Relaxed point defects in YZnAsO (P4/nmm)

Each is one defect in a periodic cell, named by the atoms that it adds and removes. Nearby atoms may have rearranged, and its site needn't be the most stable one. Unless it was free, the lattice is the bulk crystal's, which may come from another functional.

Y in place of one O atom (As16O15Y17Zn16, charge +3), loosely relaxed in r2SCAN+rVV10:
64
Lattice="-7.8485 -7.8485 0 7.8485 -7.8485 0 0 -7.8485 8.8191" pbc="T T T"
Zn -0.922 -10.781 0.006
Zn -4.864 -10.767 0.112
Zn 2.979 -10.818 0.107
Zn -2.991 -8.818 0.135
Zn -2.993 -4.915 0.14
Zn 0.955 -8.934 0.153
Zn 0.953 -4.796 0.153
Zn -1.332 -6.866 0.498
As 3.027 -8.757 1.506
As 3.028 -4.981 1.507
As -0.976 -12.726 1.557
As 6.869 -8.858 1.557
As 2.892 -12.822 1.694
As -1.011 -8.945 1.735
As -4.953 -8.762 1.696
As -1.011 -4.787 1.733
Y 0.71 -14.718 2.499
Y -2.872 -14.717 3.24
Y -2.823 -10.894 3.227
Y 5.024 -10.69 3.226
Y -6.795 -10.787 3.343
Y 1.054 -10.798 3.344
Y 0.983 -6.869 3.257
Y -2.947 -6.868 3.445
O -4.802 -11.003 4.281
O 3.047 -10.581 4.283
O 2.979 -6.868 4.303
O -0.903 -18.586 4.418
O -2.846 -16.584 4.406
O -0.633 -14.717 4.377
O -2.846 -12.849 4.405
O 4.937 -12.632 4.363
O -0.902 -10.847 4.419
O -2.911 -8.953 4.364
O 1.007 -8.81 4.38
O -0.983 -6.868 4.387
O 1.007 -4.926 4.378
O 1.227 -16.725 4.675
O 1.228 -12.708 4.676
Y 1.499 -14.716 5.355
Y -1.005 -16.737 5.543
Y -4.878 -12.883 5.463
Y -1.004 -12.696 5.543
Y 6.915 -12.743 5.452
Y -0.933 -8.841 5.453
Y 2.971 -8.7 5.464
Y 3.225 -17.266 5.669
Y 3.226 -12.167 5.672
As 4.271 -14.715 6.561
As -7 -14.719 7.174
As 1.062 -18.681 7.251
As -2.846 -18.573 7.319
As -3.005 -14.716 7.309
As -2.85 -10.862 7.317
As 1.064 -10.749 7.255
As 0.382 -14.713 7.71
Zn 4.872 -16.457 8.62
Zn 2.754 -14.713 8.585
Zn 4.874 -12.977 8.622
Zn 6.676 -14.715 8.703
Zn 0.992 -20.612 8.766
Zn -5.007 -14.718 8.758
Zn -0.924 -10.8 8.818
Zn 0.99 -8.822 8.776

Y in place of one O atom (As16O15Y17Zn16, charge +5), loosely relaxed in r2SCAN+rVV10:
64
Lattice="-7.8485 -7.8485 0 7.8485 -7.8485 0 0 -7.8485 8.8191" pbc="T T T"
Zn 2.904 -10.865 0.14
Zn -4.943 -10.716 0.139
Zn 0.97 -8.87 0.094
Zn -1.084 -6.869 0.131
Zn 2.905 -6.867 0.083
Zn 0.97 -4.869 0.094
Zn -3.024 -8.742 0.206
Zn -3.026 -4.996 0.203
As -1.194 -12.733 1.363
As 6.65 -8.854 1.365
As 2.958 -8.843 1.617
As 2.958 -4.89 1.615
As 2.8 -12.86 1.749
As -0.989 -8.841 1.692
As -0.99 -4.897 1.692
As -5.049 -8.722 1.75
Y 0.506 -14.708 2.098
Y -2.896 -14.714 3.262
Y -2.855 -10.842 3.306
Y 4.993 -10.743 3.306
Y -2.731 -6.867 3.307
Y 1.024 -6.867 3.318
Y -6.754 -10.841 3.404
Y 1.094 -10.743 3.403
O -0.537 -14.716 4.186
O 3.01 -6.868 4.333
O -0.92 -18.626 4.41
O -2.8 -16.59 4.407
O -2.799 -12.841 4.41
O 4.865 -12.769 4.449
O -4.773 -10.961 4.406
O -0.919 -10.807 4.411
O 3.075 -10.621 4.406
O -2.983 -8.816 4.448
O 1.036 -8.805 4.449
O -6.814 -12.779 4.45
O -0.932 -6.867 4.453
O 1.217 -16.817 4.712
O 1.22 -12.613 4.716
Y 1.557 -14.715 4.798
Y -0.946 -16.746 5.534
Y -4.816 -12.879 5.508
Y -0.943 -12.687 5.535
Y 6.931 -12.743 5.491
Y -0.917 -8.84 5.49
Y 3.033 -8.705 5.509
Y 3.181 -17.224 5.819
Y 3.184 -12.203 5.822
As 4.551 -14.719 6.971
As -6.927 -14.72 7.213
As 0.999 -18.663 7.269
As -2.938 -18.444 7.321
As -2.962 -14.718 7.285
As -2.935 -10.984 7.325
As 0.995 -10.77 7.274
As 0.867 -14.719 7.4
Zn 6.601 -14.717 8.412
Zn 4.726 -16.696 8.638
Zn 4.729 -12.734 8.633
Zn 0.932 -20.559 8.749
Zn -0.979 -18.527 8.808
Zn -4.955 -14.719 8.785
Zn -0.98 -10.907 8.816
Zn 0.928 -8.876 8.754

Y in place of one O atom (As16O15Y17Zn16, charge +2, atomic moments summing to 0.6 μB), loosely relaxed in r2SCAN+rVV10:
64
Lattice="-7.8485 -7.8485 0 7.8485 -7.8485 0 0 -7.8485 8.8191" pbc="T T T"
Zn -0.901 -10.79 0.014
Zn -0.901 -2.942 0.014
Zn -4.851 -10.768 0.104
Zn 2.994 -10.817 0.096
Zn 0.958 -8.925 0.112
Zn -2.986 -8.83 0.14
Zn -2.986 -4.903 0.139
Zn 0.959 -4.804 0.115
Zn -1.323 -6.866 0.496
As 3.025 -8.748 1.482
As 3.028 -4.991 1.486
As -0.934 -12.672 1.615
As 6.916 -8.915 1.62
As 2.912 -12.797 1.697
As -0.997 -8.938 1.728
As -4.935 -8.787 1.702
As -0.999 -4.795 1.727
Y 0.754 -14.716 2.447
Y -2.855 -14.718 3.21
Y -2.825 -10.891 3.229
Y 5.023 -10.694 3.23
Y 0.967 -6.869 3.255
Y -6.812 -10.785 3.363
Y 1.037 -10.799 3.362
Y -3.005 -6.869 3.45
O -0.626 -14.717 4.339
O -4.803 -11.021 4.282
O 3.046 -10.565 4.281
O 2.978 -6.869 4.286
O -0.919 -18.602 4.446
O -2.844 -16.574 4.4
O -2.843 -12.86 4.4
O 4.915 -12.629 4.361
O -0.919 -10.832 4.444
O -2.932 -8.957 4.362
O 0.995 -8.799 4.39
O -1.007 -6.869 4.378
O 0.995 -4.939 4.39
O 1.215 -16.773 4.721
O 1.215 -12.661 4.719
Y 1.513 -14.717 5.317
Y -0.996 -16.726 5.536
Y -4.877 -12.895 5.456
Y 6.89 -12.758 5.458
Y -0.995 -12.707 5.535
Y -0.957 -8.827 5.459
Y 2.972 -8.691 5.457
Y 3.211 -17.295 5.697
Y 3.21 -12.138 5.698
As 4.177 -14.715 6.482
As 1.071 -18.7 7.246
As -7.005 -14.717 7.202
As 1.075 -10.727 7.249
As -2.818 -18.594 7.323
As -3.007 -14.716 7.31
As -2.816 -10.836 7.32
As 0.361 -14.711 7.657
Zn 2.73 -14.714 8.534
Zn 4.888 -16.398 8.627
Zn 4.89 -13.035 8.63
Zn 0.993 -20.598 8.788
Zn -4.997 -14.715 8.767
Zn 6.672 -14.722 8.751
Zn 0.996 -8.83 8.793

Y in place of one O atom (As16O15Y17Zn16, charge +4, atomic moments summing to 0.6 μB), loosely relaxed in r2SCAN+rVV10:
64
Lattice="-7.8485 -7.8485 0 7.8485 -7.8485 0 0 -7.8485 8.8191" pbc="T T T"
Zn 2.934 -10.851 0.083
Zn -4.921 -10.736 0.087
Zn 0.971 -8.903 0.141
Zn -3.001 -8.771 0.141
Zn 2.939 -6.866 0.087
Zn -2.996 -4.966 0.137
Zn 0.971 -4.838 0.14
Zn -1.119 -6.871 0.191
As -1.12 -12.727 1.421
As 6.73 -8.854 1.422
As 2.986 -8.854 1.613
As 2.984 -4.883 1.615
As 2.854 -12.813 1.693
As -1.015 -8.855 1.699
As -5 -8.771 1.694
As -1.015 -4.885 1.698
Y 0.616 -14.715 2.161
Y -2.88 -14.715 3.278
Y -2.868 -10.834 3.286
Y 4.98 -10.748 3.284
Y 0.994 -6.867 3.316
Y -6.776 -10.821 3.386
Y 1.073 -10.761 3.387
Y -2.907 -6.868 3.409
O -0.649 -14.716 4.222
O 2.996 -6.867 4.336
O -0.932 -18.625 4.4
O -2.835 -16.611 4.405
O -6.825 -12.775 4.429
O -2.835 -12.82 4.406
O 4.906 -12.713 4.444
O -4.797 -10.935 4.395
O -0.93 -10.806 4.401
O 3.053 -10.648 4.395
O -2.943 -8.87 4.447
O 1.024 -8.808 4.43
O -0.969 -6.867 4.438
O 1.164 -16.815 4.686
O 1.165 -12.617 4.685
Y 1.409 -14.716 4.939
Y -0.995 -16.775 5.544
Y -4.841 -12.856 5.495
Y -0.995 -12.656 5.544
Y 6.922 -12.748 5.484
Y -0.926 -8.834 5.484
Y 3.008 -8.727 5.495
Y 3.184 -17.14 5.754
Y 3.184 -12.292 5.753
As 4.653 -14.715 7.027
As 1.003 -18.646 7.245
As -6.907 -14.717 7.207
As 1.002 -10.791 7.246
As -2.918 -18.497 7.28
As -2.942 -14.718 7.262
As -2.913 -10.932 7.278
As 0.842 -14.72 7.51
Zn 6.661 -14.714 8.509
Zn 0.961 -20.551 8.735
Zn 4.791 -16.687 8.671
Zn 4.787 -12.743 8.67
Zn 0.961 -8.883 8.732
Zn -0.974 -18.548 8.81
Zn -4.929 -14.716 8.768
Zn -0.973 -10.883 8.811

Y in place of one As atom (As15O16Y17Zn16, charge +2), loosely relaxed in r2SCAN+rVV10:
64
Lattice="-7.8485 -7.8485 0 7.8485 -7.8485 0 0 -7.8485 8.8191" pbc="T T T"
Zn -0.945 -14.719 0.03
Zn 0.973 -12.739 0.038
Zn -6.872 -8.855 0.035
Zn -4.955 -6.87 0.043
Zn -4.953 -10.816 0.086
Zn -0.937 -10.773 0.105
Zn 2.893 -10.778 0.085
Zn 4.907 -8.75 0.088
Zn -2.952 -8.747 0.075
Zn -2.949 -4.989 0.078
Zn 4.904 -4.991 0.087
Zn -0.934 -2.97 0.098
As 2.917 -8.778 1.547
As -0.962 -8.743 1.533
As -0.959 -4.996 1.536
As 2.913 -4.97 1.549
As -0.935 -12.793 1.699
As 2.892 -12.779 1.699
As -4.958 -8.81 1.7
As 6.916 -8.8 1.698
Y 1.03 -14.717 3.032
Y -2.945 -10.8 3.224
Y 4.906 -10.787 3.224
Y 0.986 -6.871 3.239
Y -2.934 -6.871 3.346
Y -2.922 -14.719 3.362
Y 0.983 -10.859 3.403
Y -6.864 -10.729 3.405
O -2.99 -12.733 4.373
O 4.957 -12.736 4.358
O -4.879 -10.8 4.396
O -1.005 -10.786 4.386
O 2.97 -10.788 4.394
O 6.844 -10.802 4.388
O -2.892 -8.853 4.359
O 4.859 -8.856 4.373
O 0.983 -8.849 4.376
O -0.963 -6.87 4.385
O 2.929 -6.871 4.372
O 0.982 -4.892 4.376
O -0.957 -14.718 4.74
O 2.9 -14.717 4.683
O 0.982 -16.583 4.754
O 0.984 -12.853 4.751
Y -4.946 -12.789 5.473
Y 6.906 -12.786 5.475
Y -0.942 -8.803 5.473
Y 2.903 -8.8 5.474
Y -1.236 -16.869 5.6
Y 3.198 -16.853 5.588
Y -1.234 -12.568 5.598
Y 3.199 -12.582 5.589
Y 0.974 -14.718 5.97
As -6.872 -14.721 7.243
As -3.13 -14.716 7.217
As 5.067 -14.722 7.214
As 0.975 -18.607 7.258
As 0.98 -10.832 7.254
As -2.94 -18.646 7.362
As -2.942 -10.791 7.362
Zn -0.865 -14.717 8.38
Zn 2.822 -14.722 8.405
Zn 0.98 -16.481 8.688
Zn 0.98 -12.959 8.686

Y in place of one As atom (As15O16Y17Zn16, charge +4), loosely relaxed in r2SCAN+rVV10:
64
Lattice="-7.8485 -7.8485 0 7.8485 -7.8485 0 0 -7.8485 8.8191" pbc="T T T"
Zn 0.973 -12.759 0.027
Zn 2.9 -10.794 0.035
Zn -6.878 -8.834 0.026
Zn -4.893 -6.871 -0.001
Zn 2.899 -2.945 0.036
Zn -0.937 -10.802 0.069
Zn -2.939 -8.792 0.079
Zn 4.898 -8.788 0.064
Zn -2.938 -4.954 0.079
Zn 4.898 -4.959 0.066
Zn -0.939 -2.944 0.066
As -0.925 -8.797 1.582
As 2.889 -8.815 1.57
As -0.927 -4.945 1.584
As 2.889 -4.924 1.571
As -0.957 -12.805 1.662
As 2.906 -12.782 1.661
As -4.945 -8.809 1.66
As 6.89 -8.786 1.661
Y 1.037 -14.716 3.041
Y -2.946 -10.803 3.188
Y 4.902 -10.785 3.19
Y -2.958 -6.87 3.347
Y 0.986 -6.869 3.307
Y -2.905 -14.719 3.378
Y -6.858 -10.788 3.354
Y 0.993 -10.797 3.352
O 4.936 -12.728 4.331
O -1.002 -10.755 4.331
O 6.846 -10.831 4.333
O -2.911 -8.861 4.329
O -4.89 -14.718 4.396
O -6.864 -12.75 4.411
O -2.969 -12.735 4.355
O -4.878 -10.834 4.351
O 2.97 -10.754 4.352
O 4.879 -8.852 4.357
O 0.984 -8.836 4.41
O -0.999 -6.87 4.407
O 2.845 -14.72 4.692
O 0.983 -12.843 4.75
O 0.987 -16.592 4.755
O -0.885 -14.716 4.78
Y -1.201 -16.931 5.542
Y 3.178 -16.902 5.532
Y -4.923 -12.78 5.478
Y 6.885 -12.778 5.463
Y -1.201 -12.502 5.542
Y 3.171 -12.538 5.53
Y -0.963 -8.81 5.464
Y 2.925 -8.807 5.476
Y 0.964 -14.716 5.973
As 0.971 -18.61 7.233
As -6.883 -14.719 7.226
As -2.87 -14.72 7.241
As 4.787 -14.721 7.215
As 0.973 -10.829 7.232
As -2.933 -18.648 7.329
As -2.934 -10.796 7.327
Zn 0.976 -16.568 8.731
Zn 0.975 -12.869 8.736
Zn -0.853 -14.719 8.786
Zn 2.803 -14.72 8.787
Zn 6.826 -14.722 8.802

Y in place of one As atom (As15O16Y17Zn16, charge -2, atomic moments summing to 1.6 μB), loosely relaxed in r2SCAN+rVV10:
64
Lattice="-7.8485 -7.8485 0 7.8485 -7.8485 0 0 -7.8485 8.8191" pbc="T T T"
Zn -0.959 -14.716 0.008
Zn 0.976 -0.998 0.008
Zn 0.978 -12.848 0.096
Zn -0.918 -10.787 0.075
Zn 2.867 -10.784 0.055
Zn -2.942 -8.759 0.125
Zn 4.886 -8.759 0.099
Zn -4.948 -6.871 0.06
Zn -2.89 -4.982 0.099
Zn 4.845 -4.987 0.075
Zn -0.922 -2.969 0.071
Zn 2.866 -2.978 0.05
As -0.941 -8.803 1.551
As 2.911 -8.825 1.566
As -0.976 -4.865 1.63
As 2.95 -4.858 1.63
As -0.976 -12.786 1.683
As 2.927 -12.762 1.695
As -4.965 -8.8 1.691
As 6.911 -8.775 1.673
Y 1.005 -14.684 3.21
Y 0.987 -6.864 3.172
Y -2.966 -10.777 3.254
Y 4.93 -10.758 3.253
Y -2.884 -14.692 3.369
Y 0.991 -10.814 3.363
Y -6.862 -10.734 3.373
Y -2.985 -6.845 3.376
O 2.937 -6.863 4.346
O 0.984 -4.918 4.348
O -0.98 -18.644 4.421
O -2.975 -12.722 4.415
O 4.943 -12.722 4.397
O -4.902 -10.8 4.428
O -0.998 -10.743 4.382
O 2.968 -10.742 4.397
O -2.925 -8.82 4.388
O 0.985 -8.805 4.375
O 4.892 -8.818 4.408
O -0.968 -6.863 4.357
O 0.986 -16.602 4.647
O -0.947 -14.684 4.648
O 2.909 -14.683 4.646
O 0.988 -12.76 4.61
Y -4.953 -12.794 5.47
Y 6.911 -12.784 5.466
Y -0.952 -8.784 5.467
Y 2.912 -8.775 5.474
Y -1.128 -16.81 5.599
Y 3.093 -16.814 5.602
Y -1.152 -12.558 5.593
Y 3.122 -12.559 5.595
Y 0.985 -14.653 6.116
As 0.967 -18.905 7.222
As -6.855 -14.761 7.228
As 5.041 -14.708 7.215
As 0.963 -10.753 7.222
As -2.944 -18.619 7.341
As -3.087 -14.707 7.257
As -2.945 -10.778 7.337
Zn 0.986 -16.604 8.212
Zn -0.762 -14.853 8.361
Zn 2.728 -14.848 8.371
Zn 0.976 -13.033 8.575

Y in place of one As atom (As15O16Y17Zn16, charge -4), loosely relaxed in r2SCAN+rVV10:
64
Lattice="-7.8485 -7.8485 0 7.8485 -7.8485 0 0 -7.8485 8.8191" pbc="T T T"
Zn 0.934 -12.805 0.031
Zn -6.833 -8.786 0.021
Zn 6.898 -6.904 0.002
Zn 4.709 -5.057 0.02
Zn -0.82 -3.096 0.022
Zn -0.989 -10.87 0.122
Zn -4.952 -10.734 0.087
Zn 4.967 -8.812 0.112
Zn -2.794 -8.684 0.079
Zn -4.931 -6.825 0.051
Zn -3.026 -4.892 0.152
As -1.012 -12.866 1.685
As 2.823 -12.735 1.692
As -0.973 -8.962 1.722
As 3.05 -8.86 1.713
As 6.974 -8.83 1.684
As -4.898 -8.744 1.692
As -1.08 -4.875 1.711
As 2.929 -4.78 1.708
Y 1.002 -6.869 3.137
Y 1.016 -14.716 3.252
Y -2.943 -10.801 3.26
Y 4.906 -10.801 3.253
Y -2.886 -14.738 3.385
Y -6.845 -10.778 3.356
Y 0.973 -10.813 3.353
Y -2.96 -6.855 3.375
O -2.974 -12.753 4.412
O 4.934 -12.758 4.439
O -4.893 -10.836 4.439
O -0.984 -10.754 4.428
O 2.945 -10.75 4.402
O 6.868 -10.85 4.391
O 4.885 -8.857 4.437
O -2.899 -8.83 4.405
O 0.993 -8.798 4.368
O -0.95 -6.871 4.355
O 2.936 -6.871 4.365
O 0.995 -4.94 4.374
O 1.001 -16.643 4.626
O 0.973 -12.808 4.632
O -0.932 -14.736 4.673
O 2.888 -14.713 4.662
Y -4.946 -12.816 5.505
Y 6.92 -12.809 5.494
Y -0.93 -8.777 5.493
Y 2.894 -8.787 5.503
Y -1.116 -16.875 5.566
Y 3.107 -16.837 5.57
Y -1.142 -12.593 5.574
Y 3.074 -12.577 5.571
Y 0.973 -14.727 6.246
As 0.874 -18.814 7.24
As 5.033 -14.76 7.244
As -6.834 -14.723 7.223
As 1.024 -10.628 7.227
As -2.96 -18.631 7.346
As -3.027 -14.66 7.308
As -2.949 -10.799 7.346
Zn 0.086 -16.279 8.329
Zn 2.533 -15.617 8.326
Zn -0.58 -13.828 8.339
Zn 1.858 -13.18 8.317
Zn 2.755 -18.431 8.781

Y in place of one As atom (As15O16Y17Zn16, charge +3, atomic moments summing to 0.6 μB), loosely relaxed in r2SCAN+rVV10:
64
Lattice="-7.8485 -7.8485 0 7.8485 -7.8485 0 0 -7.8485 8.8191" pbc="T T T"
Zn 0.974 -12.753 0.032
Zn -6.873 -8.841 0.032
Zn -4.923 -6.872 0.015
Zn -0.936 -10.79 0.088
Zn 2.896 -10.791 0.058
Zn -2.947 -8.772 0.078
Zn 4.906 -8.771 0.077
Zn -2.945 -4.974 0.077
Zn 4.904 -4.975 0.079
Zn -0.935 -2.953 0.083
Zn 2.897 -2.955 0.061
As -0.941 -8.763 1.547
As 2.902 -8.79 1.548
As -0.939 -4.975 1.547
As 2.899 -4.954 1.551
As -0.944 -12.8 1.683
As 2.899 -12.783 1.682
As -4.951 -8.81 1.684
As 6.907 -8.792 1.682
Y 1.033 -14.716 3.037
Y -2.947 -10.801 3.209
Y 4.903 -10.786 3.209
Y 0.986 -6.869 3.269
Y -2.913 -14.718 3.376
Y 0.986 -10.838 3.386
Y -6.862 -10.748 3.388
Y -2.949 -6.869 3.352
O 4.946 -12.729 4.345
O -2.902 -8.858 4.345
O -2.983 -12.732 4.366
O -4.878 -10.814 4.378
O -1.006 -10.771 4.362
O 2.971 -10.772 4.376
O 6.842 -10.815 4.365
O 4.866 -8.855 4.367
O 0.983 -8.843 4.391
O -0.98 -6.87 4.393
O 2.941 -6.87 4.384
O 0.983 -4.895 4.392
O 2.879 -14.717 4.702
O 0.984 -16.59 4.754
O -0.93 -14.717 4.77
O 0.983 -12.843 4.752
Y -4.938 -12.787 5.477
Y 6.896 -12.784 5.47
Y -0.952 -8.803 5.47
Y 2.911 -8.8 5.477
Y -1.224 -16.898 5.578
Y 3.191 -16.875 5.569
Y 3.19 -12.559 5.568
Y -1.223 -12.536 5.576
Y 0.967 -14.717 5.969
As 0.972 -18.618 7.241
As -6.873 -14.721 7.233
As -3.014 -14.721 7.225
As 4.946 -14.72 7.21
As 0.976 -10.821 7.24
As -2.935 -18.648 7.346
As -2.935 -10.795 7.345
Zn -0.854 -14.718 8.577
Zn 2.809 -14.72 8.586
Zn 0.98 -16.534 8.697
Zn 0.981 -12.907 8.697
Zn 6.866 -14.72 8.815

Y in place of one As atom (As15O16Y17Zn16, charge +1, atomic moments summing to 0.6 μB), loosely relaxed in r2SCAN+rVV10:
64
Lattice="-7.8485 -7.8485 0 7.8485 -7.8485 0 0 -7.8485 8.8191" pbc="T T T"
Zn -0.946 -14.719 0.037
Zn 0.973 -12.769 0.041
Zn -6.877 -8.824 0.045
Zn -4.95 -6.872 0.043
Zn -0.915 -10.78 0.107
Zn 2.875 -10.785 0.079
Zn 4.895 -8.75 0.113
Zn -2.936 -8.742 0.106
Zn -2.936 -4.998 0.102
Zn 4.896 -4.993 0.109
Zn -0.917 -2.962 0.103
Zn 2.878 -2.953 0.077
As -0.93 -8.758 1.526
As 2.902 -8.801 1.55
As -0.929 -4.982 1.524
As 2.901 -4.938 1.549
As -0.932 -12.8 1.714
As 2.888 -12.789 1.709
As -4.959 -8.802 1.712
As 6.914 -8.791 1.716
Y 1.027 -14.717 3.036
Y -2.953 -10.804 3.239
Y 4.896 -10.786 3.239
Y 0.981 -6.87 3.216
Y -2.912 -14.719 3.378
Y 0.985 -10.852 3.401
Y -6.864 -10.737 3.403
Y -2.961 -6.871 3.369
O -2.984 -12.737 4.396
O 4.94 -12.735 4.376
O -4.884 -10.811 4.411
O -1.007 -10.781 4.393
O 2.964 -10.778 4.41
O 6.841 -10.808 4.395
O -2.908 -8.854 4.376
O 4.864 -8.853 4.396
O 0.979 -8.836 4.369
O -0.973 -6.87 4.376
O 2.93 -6.87 4.361
O 0.978 -4.905 4.371
O 0.982 -16.61 4.745
O -0.954 -14.718 4.741
O 2.894 -14.718 4.694
O 0.982 -12.827 4.744
Y -4.955 -12.799 5.482
Y 6.905 -12.792 5.475
Y -0.943 -8.798 5.474
Y 2.893 -8.79 5.481
Y -1.219 -16.878 5.616
Y 3.177 -16.868 5.62
Y -1.219 -12.559 5.615
Y 3.177 -12.568 5.62
Y 0.974 -14.718 5.958
As 0.97 -18.72 7.235
As -6.869 -14.722 7.239
As -3.114 -14.72 7.231
As 5.069 -14.722 7.225
As 0.969 -10.714 7.233
As -2.937 -18.644 7.378
As -2.941 -10.795 7.376
Zn 2.795 -14.718 8.339
Zn -0.817 -14.72 8.369
Zn 1.01 -16.499 8.528
Zn 1.012 -12.936 8.527

Y in place of one As atom (As15O16Y17Zn16, charge -1, atomic moments summing to 0.8 μB), loosely relaxed in r2SCAN+rVV10:
64
Lattice="-7.8485 -7.8485 0 7.8485 -7.8485 0 0 -7.8485 8.8191" pbc="T T T"
Zn -4.922 -6.899 0.023
Zn 6.885 -6.898 0.009
Zn -0.939 -3.03 0.044
Zn 2.889 -3.028 0.041
Zn 0.978 -12.911 0.117
Zn -0.928 -10.811 0.068
Zn 2.881 -10.806 0.057
Zn -2.956 -8.784 0.109
Zn 4.903 -8.783 0.085
Zn 0.982 -5.302 0.114
Zn -2.888 -4.986 0.065
Zn 4.851 -4.982 0.06
As -0.949 -8.823 1.552
As 2.911 -8.831 1.554
As 6.932 -8.817 1.639
As -0.983 -12.81 1.676
As 2.945 -12.799 1.671
As -4.989 -8.812 1.66
As -1.033 -4.863 1.686
As 2.994 -4.856 1.683
Y -3.017 -10.713 3.229
Y 4.977 -10.712 3.232
Y 0.988 -6.868 3.199
Y -2.907 -14.671 3.348
Y 1.003 -14.673 3.254
Y 0.983 -10.77 3.302
Y -2.957 -6.819 3.35
Y -6.866 -10.722 3.372
O -1.023 -10.699 4.325
O 2.988 -10.704 4.328
O 0.984 -4.909 4.346
O -0.958 -18.608 4.446
O -2.924 -16.633 4.395
O -3.007 -12.686 4.37
O 4.975 -12.696 4.38
O -4.93 -10.756 4.447
O -2.958 -8.779 4.387
O 0.985 -8.812 4.399
O -0.969 -6.856 4.36
O 2.941 -6.857 4.357
O 0.986 -12.734 4.515
O 0.98 -16.52 4.657
O -0.927 -14.629 4.69
O 2.885 -14.632 4.677
Y -4.958 -12.764 5.464
Y 6.917 -12.761 5.469
Y -1.194 -12.494 5.497
Y 3.143 -12.505 5.494
Y -0.978 -8.767 5.456
Y 2.942 -8.769 5.456
Y -1.093 -16.749 5.606
Y 3.052 -16.745 5.605
Y 0.975 -14.435 6.274
As -6.856 -14.872 7.233
As -3.041 -14.705 7.241
As 5.013 -14.696 7.227
As 0.97 -11.067 7.219
As 0.971 -18.958 7.252
As -2.951 -18.613 7.317
As -2.947 -10.773 7.308
Zn 0.989 -16.614 8.135
Zn -0.79 -14.908 8.48
Zn 2.76 -14.905 8.463
Zn 0.981 -8.98 8.776

Y in place of one As atom (As15O16Y17Zn16, charge -3, atomic moments summing to 0.8 μB), loosely relaxed in r2SCAN+rVV10:
64
Lattice="-7.8485 -7.8485 0 7.8485 -7.8485 0 0 -7.8485 8.8191" pbc="T T T"
Zn 0.937 -12.789 0.037
Zn 2.775 -10.635 0.013
Zn -6.832 -8.791 0.022
Zn 6.892 -6.902 0
Zn -4.93 -6.821 0.037
Zn 4.717 -5.053 0.04
Zn -0.827 -3.083 0.039
Zn -0.986 -10.872 0.111
Zn -4.937 -10.716 0.093
Zn 4.97 -8.812 0.129
Zn -2.796 -8.682 0.087
Zn -3.01 -4.91 0.144
As -1.008 -12.863 1.681
As 2.834 -12.736 1.694
As -0.94 -8.934 1.684
As 3.03 -8.832 1.682
As 6.977 -8.827 1.685
As -4.899 -8.733 1.69
As -1.066 -4.908 1.684
As 2.898 -4.791 1.681
Y 1.012 -14.713 3.209
Y -2.941 -10.8 3.239
Y 4.908 -10.792 3.236
Y 0.993 -6.864 3.172
Y -2.9 -14.737 3.362
Y -6.842 -10.768 3.358
Y 0.963 -10.811 3.352
Y -2.956 -6.849 3.361
O -2.975 -12.749 4.394
O 4.94 -12.748 4.417
O -4.885 -10.826 4.426
O -0.994 -10.762 4.423
O 6.865 -10.838 4.38
O 2.945 -10.75 4.381
O 4.878 -8.853 4.419
O -2.899 -8.831 4.383
O 0.987 -8.803 4.371
O -0.956 -6.867 4.368
O 2.935 -6.868 4.367
O 0.99 -4.928 4.378
O 1.001 -16.633 4.632
O 2.896 -14.706 4.642
O 0.969 -12.808 4.636
O -0.941 -14.734 4.661
Y -4.941 -12.805 5.491
Y 6.913 -12.792 5.485
Y -0.942 -8.785 5.484
Y 2.896 -8.792 5.489
Y -1.137 -16.868 5.558
Y 3.12 -16.833 5.56
Y -1.157 -12.596 5.573
Y 3.09 -12.57 5.551
Y 0.975 -14.718 6.169
As 0.902 -18.783 7.237
As 5.019 -14.762 7.243
As -6.845 -14.714 7.222
As 1.019 -10.65 7.223
As -2.954 -18.632 7.344
As -3.036 -14.666 7.28
As -2.949 -10.795 7.352
Zn 0.202 -16.372 8.283
Zn 2.603 -15.486 8.31
Zn -0.632 -13.957 8.322
Zn 1.761 -13.066 8.273

Y in place of one Zn atom (As16O16Y17Zn15, charge +1), loosely relaxed in r2SCAN+rVV10:
64
Lattice="-7.8485 -7.8485 0 7.8485 -7.8485 0 0 -7.8485 8.8191" pbc="T T T"
Zn 0.879 -12.652 0.003
Zn -0.979 -10.794 0.006
Zn 0.979 -8.827 0.001
Zn 4.905 -8.827 0.004
Y -4.898 -6.866 0.013
Zn 0.98 -4.905 0.001
Zn 4.905 -4.906 0.003
Zn -0.98 -2.942 0.004
Zn 0.879 -1.082 0.006
Zn -1.043 -14.715 0.089
Zn -0.92 -6.866 0.082
As -1.002 -12.734 1.635
As 2.947 -12.584 1.612
As -4.901 -8.994 1.612
As -0.962 -8.847 1.633
As 2.94 -8.841 1.576
As 6.847 -8.849 1.635
As -0.965 -4.886 1.629
As 2.941 -4.891 1.576
Y -2.945 -14.714 3.32
Y -6.852 -10.81 3.345
Y -2.944 -10.806 3.344
Y 0.996 -10.769 3.344
Y 4.904 -10.772 3.344
Y 0.994 -6.865 3.325
Y 0.974 -14.713 3.352
Y -2.918 -6.864 3.355
O -2.941 -16.66 4.418
O 1 -16.676 4.393
O -4.901 -14.713 4.404
O -0.975 -14.713 4.378
O 2.947 -14.712 4.396
O -6.861 -12.767 4.42
O -2.941 -12.767 4.419
O 1 -12.75 4.396
O 4.895 -12.752 4.404
O -4.902 -10.794 4.448
O -0.978 -10.791 4.403
O 2.947 -10.784 4.446
O 6.87 -10.789 4.403
O -2.954 -8.825 4.404
O 0.988 -8.812 4.42
O -0.98 -6.865 4.391
Y -0.964 -16.669 5.475
Y 2.944 -16.665 5.494
Y -4.903 -12.751 5.476
Y -0.965 -12.758 5.477
Y 2.945 -12.76 5.496
Y 6.856 -12.751 5.481
Y -0.993 -8.828 5.48
Y 2.946 -8.828 5.476
As -2.9 -18.655 7.177
As 0.942 -18.621 7.177
As -6.994 -14.719 7.199
As -2.81 -14.717 7.182
As 0.982 -14.714 7.221
As 4.912 -14.715 7.226
As -2.903 -10.77 7.176
As 0.942 -10.805 7.179
Zn 2.943 -18.576 8.668
Zn 2.944 -10.85 8.672
Zn -2.834 -16.781 8.814
Zn 2.944 -14.715 8.818
Zn -2.839 -12.646 8.81
